Relaxed structures: P42/mnm RuO2(110) on Cmc21 K2Se3(110)

5 cells of RuO2(110) on 2 of K2Se3(110), with [1-10] along [1-10]; the film is strained by +1.8% and −2.5% in the plane and +1.1% along its normal. The learned potential PET-MAD placed the film on the substrate, for up to three pairs of terminations. DFT then relaxed up to 6 Å on each side of the interface, with the rest of the substrate held and the rest of the film rigid, and the same atoms of each slab alone.

The interface (32 K, 80 O, 40 Ru and 48 Se atoms), relaxed in r2SCAN+rVV10:
200
Lattice="6.4322 0 0 0 15.1565 0 0 0 50.4" pbc="T T F"
Se 2.405 0.722 6.575
Se 2.405 8.301 6.575
K 5.591 0.115 6.809
K 5.591 7.693 6.809
Se 1.256 2.325 7.883
Se 1.256 9.903 7.883
Se 5.319 4.904 8.659
K 2.054 5.759 8.699
Se 5.319 12.482 8.659
K 2.054 13.337 8.699
Se 0.538 1.137 9.825
K 3.794 2.065 9.839
Se 0.538 8.716 9.825
K 3.794 9.643 9.839
Se 4.733 6.288 10.52
Se 4.733 13.866 10.52
Se 3.177 4.923 11.742
Se 3.177 12.501 11.742
K 0.004 3.771 11.823
K 0.004 11.349 11.823
K 1.389 7.56 12.842
K 1.389 15.138 12.842
Se 4.647 1.134 12.923
Se 4.647 8.712 12.923
Se 3.113 2.54 14.112
Se 3.113 10.118 14.112
K 4.041 5.898 14.794
K 4.041 13.476 14.794
Se 0.87 4.923 14.877
Se 0.87 12.501 14.877
Se 2.434 1.134 15.93
Se 2.434 8.712 15.93
K 5.696 2.109 16.012
K 5.696 9.687 16.012
Se 0.191 6.329 16.695
Se 0.191 13.907 16.695
Se 5.089 4.923 17.884
Se 5.089 12.501 17.884
K 1.916 3.771 17.964
K 1.916 11.349 17.964
K 3.301 7.56 18.984
K 3.301 15.138 18.984
Se 0.127 1.134 19.065
Se 0.127 8.712 19.065
Se 5.025 2.54 20.253
Se 5.025 10.118 20.253
K 5.953 5.898 20.936
K 5.953 13.476 20.936
Se 2.782 4.923 21.018
Se 2.782 12.501 21.018
Se 4.347 1.134 22.071
Se 4.347 8.712 22.071
K 1.175 2.109 22.154
K 1.175 9.687 22.154
Se 2.103 6.329 22.837
Se 2.103 13.907 22.837
Se 0.569 4.923 24.025
Se 0.569 12.501 24.025
K 3.828 3.771 24.106
K 3.828 11.349 24.106
K 5.139 7.472 24.985
Se 2.039 8.715 25.113
K 5.212 0.01 25.22
Se 2.034 1.147 25.36
Se 0.413 10.059 26.24
Se 0.467 2.516 26.555
K 1.372 5.871 27.013
Se 4.455 4.867 27.182
Se 4.496 12.503 27.247
K 1.338 13.51 27.302
Se 6.127 8.481 27.9
K 2.967 9.497 28.177
Se 6.316 1.166 28.435
K 3.099 1.962 28.652
Se 4.039 6.473 28.883
Se 4.085 13.567 29.331
K 6.136 4.257 29.841
K 5.994 10.923 29.768
Se 2.761 5.241 30.517
Se 2.771 11.882 30.468
O 6.188 9.007 31.6
O 6.198 15.033 31.57
O 6.184 2.85 31.892
O 6.178 5.972 31.92
O 6.194 12.038 31.931
Ru 6.196 1.25 32.911
O 1.747 7.49 32.937
O 4.218 7.494 32.935
Ru 6.198 7.589 32.883
O 1.738 1.364 32.98
O 4.225 1.365 32.988
Ru 2.986 5.937 33.003
Ru 6.195 10.446 33.002
O 1.724 10.468 33.014
O 4.231 10.481 33.026
Ru 2.98 12.015 32.989
O 1.733 13.553 33.012
O 4.226 13.558 32.977
Ru 6.198 13.635 32.953
O 1.722 4.397 33.056
O 4.235 4.408 33.095
Ru 6.19 4.414 33.055
Ru 2.984 2.899 33.158
Ru 2.981 8.978 33.184
Ru 2.979 15.031 33.197
O 6.199 2.862 34.266
O 6.204 5.986 34.262
O 6.194 8.948 34.317
O 6.197 12.03 34.257
O 6.197 15.044 34.335
O 2.978 2.901 35.017
O 2.974 5.959 34.95
O 2.98 8.968 35.026
O 2.98 12.004 34.952
O 2.982 15.034 35.033
O 1.036 1.397 36.241
O 4.924 1.397 36.24
Ru 6.195 2.902 36.198
O 1.021 4.425 36.198
Ru 2.977 4.441 36.222
O 4.936 4.426 36.195
Ru 6.196 5.946 36.193
Ru 2.982 7.441 36.239
O 1.037 7.451 36.235
O 4.923 7.45 36.233
Ru 6.194 8.966 36.23
O 1.028 10.495 36.215
Ru 2.976 10.507 36.233
O 4.928 10.495 36.212
Ru 6.196 12.005 36.182
O 1.037 13.509 36.228
Ru 2.984 13.499 36.238
O 4.926 13.51 36.225
Ru 6.197 15.034 36.24
Ru 2.98 1.397 36.263
O 2.98 2.91 37.48
O 2.98 5.941 37.48
O 2.98 8.973 37.48
O 2.98 12.004 37.48
O 2.98 15.035 37.48
O 6.193 2.911 38.16
O 6.193 5.943 38.16
O 6.193 8.974 38.16
O 6.193 12.005 38.16
O 6.193 15.037 38.16
O 1.718 1.397 39.416
O 4.236 1.398 39.42
Ru 6.193 1.395 39.4
Ru 2.976 2.913 39.437
O 1.718 4.429 39.416
O 4.236 4.429 39.42
Ru 6.193 4.426 39.4
Ru 2.976 5.944 39.437
O 1.718 7.46 39.416
O 4.236 7.46 39.42
Ru 6.193 7.458 39.4
Ru 2.976 8.976 39.437
O 1.718 10.491 39.416
O 4.236 10.492 39.42
Ru 6.193 10.489 39.4
Ru 2.976 12.007 39.437
O 1.718 13.523 39.416
O 4.236 13.523 39.42
Ru 6.193 13.52 39.4
Ru 2.976 15.038 39.437
O 6.196 2.91 40.64
O 6.196 5.941 40.64
O 6.196 8.972 40.64
O 6.196 12.004 40.64
O 6.196 15.035 40.64
O 2.975 2.909 41.383
O 2.975 5.941 41.383
O 2.975 8.972 41.383
O 2.975 12.003 41.383
O 2.975 15.034 41.383
Ru 6.191 2.907 42.506
Ru 6.191 5.939 42.506
Ru 6.191 8.97 42.506
Ru 6.191 12.001 42.506
Ru 6.191 15.033 42.506
O 1 1.394 42.665
Ru 2.974 1.394 42.69
O 4.95 1.391 42.66
O 1 4.426 42.665
Ru 2.974 4.425 42.69
O 4.95 4.423 42.66
O 1 7.457 42.665
Ru 2.974 7.457 42.69
O 4.95 7.454 42.66
O 1 10.488 42.665
Ru 2.974 10.488 42.69
O 4.95 10.485 42.66
O 1 13.519 42.665
Ru 2.974 13.519 42.69
O 4.95 13.517 42.66
O 2.973 2.91 43.812
O 2.973 5.941 43.812
O 2.973 8.972 43.812
O 2.973 12.004 43.812
O 2.973 15.035 43.812

The strained slab of P42/mnm RuO2(110) alone (80 O and 40 Ru atoms), relaxed in r2SCAN+rVV10:
120
Lattice="6.4322 0 0 0 15.1565 0 0 0 25.6" pbc="T T F"
O 6.198 2.915 6.804
O 6.198 5.946 6.806
O 6.198 8.978 6.805
O 6.198 12.009 6.804
O 6.198 15.04 6.805
Ru 6.199 1.399 7.918
Ru 6.199 4.43 7.918
Ru 6.199 7.462 7.919
Ru 6.199 10.493 7.918
Ru 6.199 13.524 7.919
O 1.742 1.399 7.983
O 4.224 1.399 7.984
O 1.742 4.43 7.983
O 4.224 4.43 7.984
O 1.742 7.462 7.983
O 4.224 7.462 7.984
O 1.742 10.493 7.983
O 4.224 10.493 7.984
O 1.742 13.524 7.983
O 4.224 13.524 7.984
Ru 2.983 2.915 8.138
Ru 2.983 5.946 8.138
Ru 2.983 8.977 8.138
Ru 2.983 12.009 8.138
Ru 2.983 15.04 8.138
O 6.199 2.915 9.252
O 6.199 5.946 9.251
O 6.199 8.977 9.252
O 6.199 12.008 9.252
O 6.199 15.04 9.251
O 2.982 2.915 9.988
O 2.982 5.946 9.988
O 2.982 8.978 9.988
O 2.982 12.009 9.988
O 2.982 15.04 9.988
O 1.031 1.399 11.2
Ru 2.983 1.399 11.231
O 4.935 1.399 11.198
Ru 6.199 2.915 11.175
O 1.031 4.431 11.2
Ru 2.983 4.431 11.231
O 4.935 4.431 11.198
Ru 6.199 5.946 11.174
O 1.031 7.462 11.2
Ru 2.983 7.462 11.231
O 4.935 7.462 11.198
Ru 6.199 8.978 11.174
O 1.031 10.493 11.2
Ru 2.983 10.493 11.231
O 4.935 10.493 11.198
Ru 6.199 12.009 11.175
O 1.031 13.525 11.2
Ru 2.983 13.524 11.231
O 4.935 13.525 11.198
Ru 6.199 15.04 11.174
O 2.984 2.915 12.461
O 2.984 5.946 12.461
O 2.984 8.977 12.461
O 2.984 12.009 12.461
O 2.984 15.04 12.461
O 6.196 2.916 13.141
O 6.196 5.948 13.141
O 6.196 8.979 13.141
O 6.196 12.01 13.141
O 6.196 15.042 13.141
O 1.721 1.402 14.398
O 4.239 1.403 14.401
Ru 6.196 1.4 14.381
Ru 2.979 2.918 14.419
O 1.721 4.434 14.398
O 4.239 4.434 14.401
Ru 6.196 4.431 14.381
Ru 2.979 5.949 14.419
O 1.721 7.465 14.398
O 4.239 7.465 14.401
Ru 6.196 7.462 14.381
Ru 2.979 8.98 14.419
O 1.721 10.496 14.398
O 4.239 10.497 14.401
Ru 6.196 10.494 14.381
Ru 2.979 12.012 14.419
O 1.721 13.528 14.398
O 4.239 13.528 14.401
Ru 6.196 13.525 14.381
Ru 2.979 15.043 14.419
O 6.199 2.915 15.621
O 6.199 5.946 15.621
O 6.199 8.977 15.621
O 6.199 12.009 15.621
O 6.199 15.04 15.621
O 2.978 2.914 16.364
O 2.978 5.945 16.364
O 2.978 8.977 16.364
O 2.978 12.008 16.364
O 2.978 15.039 16.364
Ru 6.194 2.912 17.487
Ru 6.194 5.944 17.487
Ru 6.194 8.975 17.487
Ru 6.194 12.006 17.487
Ru 6.194 15.038 17.487
O 1.004 1.399 17.646
O 4.953 1.396 17.641
O 1.004 4.43 17.646
O 4.953 4.428 17.641
O 1.004 7.462 17.646
O 4.953 7.459 17.641
O 1.004 10.493 17.646
O 4.953 10.49 17.641
O 1.004 13.524 17.646
O 4.953 13.522 17.641
Ru 2.977 1.399 17.671
Ru 2.977 4.43 17.671
Ru 2.977 7.461 17.671
Ru 2.977 10.493 17.671
Ru 2.977 13.524 17.671
O 2.977 2.915 18.794
O 2.977 5.946 18.794
O 2.977 8.977 18.794
O 2.977 12.009 18.794
O 2.977 15.04 18.794
